Relaxed point defects in Cd2Zn5I12 (P21/m)

Each is one defect in a periodic cell, named by the atoms that it adds and removes. Nearby atoms may have rearranged, and its site needn't be the most stable one. Unless it was free, the lattice is the bulk crystal's, which may come from another functional.

One Cd vacancy (Cd11I72Zn30), relaxed in r2SCAN+rVV10:
113
Lattice="0 12.4818 0 -0.8289 24.9636 12.935 25.5229 0 -0.1291" pbc="T T T"
Cd 15.183 7.281 0.073
Cd 10.177 1.04 0.317
I 18.084 7.281 0.347
I 18.089 3.077 0.351
I 18.089 11.485 0.351
Cd 15.251 3.52 0.462
Cd 15.251 11.042 0.462
I 3.491 5.201 0.638
I 3.491 9.36 0.638
I 3.513 13.522 0.622
I 24.978 5.201 1.546
I 24.978 9.361 1.546
I 24.993 13.522 1.539
Zn 5.953 5.209 1.597
Zn 5.953 9.353 1.597
Zn 5.949 13.522 1.615
I 10.575 7.281 1.703
I 10.439 11.278 2.051
I 10.439 15.765 2.051
Cd 13.533 7.281 2.201
Cd 13.384 11.392 2.32
Cd 13.384 15.652 2.32
I 20.989 9.361 2.598
I 21.007 13.522 2.594
I 20.989 17.682 2.598
Zn 1.881 9.359 2.686
Zn 1.895 13.522 2.679
Zn 1.881 17.684 2.686
I 6.405 7.281 3.139
I 6.386 11.44 3.143
I 6.386 15.604 3.143
I 17.013 9.345 3.626
Zn 23.401 9.361 3.624
I 17.03 13.522 3.593
Zn 23.418 13.522 3.621
I 17.013 17.698 3.626
Zn 23.401 17.682 3.624
I 2.284 11.444 4.224
I 2.284 15.6 4.224
I 2.277 19.763 4.231
I 13.057 13.522 4.414
I 13.039 9.289 4.473
I 13.039 17.755 4.473
Zn 19.438 9.36 4.673
Zn 19.443 13.522 4.662
Zn 19.438 17.683 4.673
I 23.772 11.441 5.17
I 23.772 15.602 5.17
I 23.762 19.763 5.173
I 9.088 13.522 5.537
Zn 15.427 13.522 5.617
I 9.074 17.716 5.576
I 9.074 21.809 5.576
Zn 15.39 17.701 5.65
Zn 15.39 21.825 5.65
I 19.721 15.599 6.23
I 19.711 19.763 6.239
I 19.721 23.926 6.23
I 5.001 13.522 6.54
I 4.989 17.683 6.541
I 4.989 21.843 6.541
Zn 9.397 15.604 7.113
Zn 9.397 23.921 7.113
I 15.638 15.598 7.19
Zn 9.353 19.763 7.19
I 15.601 19.763 7.249
I 15.638 23.928 7.19
I 0.94 17.68 7.599
I 0.94 21.846 7.599
I 0.946 26.004 7.6
Zn 5.291 19.763 8.104
Zn 5.338 23.921 8.095
Zn 5.338 28.086 8.095
I 11.74 23.887 8.2
I 11.74 28.12 8.2
I 22.424 17.682 8.539
I 11.61 19.763 8.521
I 22.424 21.844 8.539
I 22.419 26.004 8.542
Zn 1.316 19.763 9.142
Zn 1.339 23.924 9.143
I 7.745 23.931 9.134
Zn 1.339 28.083 9.143
I 7.745 28.076 9.134
I 7.677 19.763 9.182
I 18.303 21.837 9.619
I 18.261 26.004 9.632
I 18.303 30.17 9.619
Zn 22.834 19.763 10.079
Zn 22.841 23.922 10.078
Zn 22.841 28.085 10.078
I 3.712 19.763 10.172
I 3.746 23.922 10.162
I 3.746 28.085 10.162
Cd 11.155 22.18 10.464
Cd 11.155 29.827 10.464
I 14.182 21.94 10.977
I 14.182 30.068 10.977
Zn 18.753 23.913 11.148
Zn 18.753 28.095 11.148
I -0.262 23.923 11.216
I -0.262 28.084 11.216
I -0.275 32.244 11.22
Zn 18.755 32.244 11.168
I 11.683 26.004 11.816
I 21.202 23.924 12.119
I 21.202 28.083 12.119
I 21.209 32.244 12.126
I 6.674 26.004 12.427
I 6.601 30.15 12.409
I 6.601 34.339 12.409
Cd 9.513 30.131 12.553
Cd 9.513 34.358 12.553
